Relaxed crystal structures

DyMn2Ge2 (I4/mmm), relaxed in r2SCAN:
{"group": "I4/mmm", "cell": {"a": 4.07, "c": 10.881}, "sites": [["Dy", "2a", 0, 0, 0], ["Mn", "4d", 0, 0.5, 0.25], ["Ge", "4e", 0, 0, 0.3846]]}

PrFe2Ge2 (I4/mmm), relaxed in r2SCAN:
{"group": "I4/mmm", "cell": {"a": 4.035, "c": 10.922}, "sites": [["Pr", "2a", 0, 0, 0], ["Fe", "4d", 0, 0.5, 0.25], ["Ge", "4e", 0, 0, 0.3808]]}
